Relaxed structures: In0.3125Ga0.6875As/GaAs0.3125P0.6875 on GaAs(001)

Each layer is strained to the substrate's lattice, and an alloy is one quasirandom cell.

A superlattice of the two layers (As33Ga39In9P15), relaxed in r2SCAN:
96
Lattice="7.9917 0 0 0 7.9917 0 0 0 33.8584" pbc="T T T"
In 3.96 0.038 0.78
Ga 3.976 3.973 0.799
In 0.041 7.978 0.816
In 0.021 4.006 0.852
As 5.887 4.069 2.29
As 2.101 3.98 2.395
As 5.986 7.909 2.354
As 2.012 0.014 2.485
In 5.982 2.01 3.837
Ga 2.025 5.974 3.829
Ga 5.966 5.976 3.781
Ga 2.017 2.015 3.869
As 4.021 5.989 5.241
As 7.967 5.975 5.199
As 0.084 2.005 5.345
As 3.917 1.995 5.37
Ga 4.003 4.03 6.691
Ga 7.984 4.032 6.684
Ga 4.001 7.95 6.692
Ga 7.985 7.945 6.684
As 1.998 4.096 8.045
As 5.992 3.997 8.115
As 2.008 7.886 8.064
As 5.979 7.988 8.133
Ga 2.016 5.979 9.537
Ga 5.977 5.98 9.548
In 2.019 2.006 9.554
Ga 5.972 2.011 9.556
As 0.017 5.994 10.889
As 7.895 1.986 11.012
As 3.98 5.915 10.979
As 4.088 2.09 11.106
In 0.019 4.033 12.559
Ga 3.992 4.046 12.555
In 0.011 7.943 12.578
In 3.994 7.956 12.578
As 5.906 4.121 14.036
As 2.095 4.002 14.117
As 2.002 0.003 14.229
As 5.999 7.868 14.174
In 5.981 2.04 15.549
Ga 2.023 2.028 15.585
Ga 5.982 5.949 15.615
Ga 2.014 5.972 15.588
As 0.005 5.954 17.006
As 3.994 5.973 17.022
As 0.085 2.032 17.05
As 3.92 2.015 17.088
Ga 4.018 7.976 18.413
Ga 7.972 7.988 18.391
Ga 0.018 3.996 18.481
Ga 3.981 4.009 18.474
P 5.994 0.008 19.722
P 2.006 4.003 19.805
P 5.989 3.989 19.763
As 1.999 7.98 19.784
Ga 5.993 6.007 21.039
Ga 2.044 2.038 21.139
Ga 5.952 1.987 21.075
Ga 1.999 5.949 21.135
P 4.017 1.995 22.467
As 7.975 1.995 22.463
As 4.023 5.998 22.48
As 7.965 5.999 22.478
Ga 4.003 0.048 23.843
Ga 4.054 3.949 23.82
Ga 7.933 3.992 23.848
Ga 7.985 0.007 23.878
P 2.003 0.01 25.166
P 5.988 0.01 25.173
As 2.001 3.989 25.172
P 5.99 3.987 25.183
Ga 1.993 1.95 26.528
Ga 5.996 1.997 26.486
Ga 2.001 6.045 26.514
Ga 5.989 5.996 26.475
P 4.011 1.993 27.792
P 7.973 1.985 27.812
P 4.01 6.002 27.793
P 7.975 6.009 27.812
Ga 4.051 0.004 29.087
Ga 7.932 0.01 29.141
Ga 4 3.995 29.086
Ga 7.983 3.989 29.105
As 2.027 0.017 30.444
P 2.008 3.983 30.387
P 5.978 3.993 30.412
P 5.958 0.012 30.48
Ga 2.015 5.927 31.723
Ga 5.964 5.971 31.74
Ga 5.926 2.033 31.778
Ga 2.058 2.07 31.793
As 7.988 2.013 33.089
As 0.01 5.976 33.063
P 3.991 2.11 33.182
As 3.971 5.898 33.162
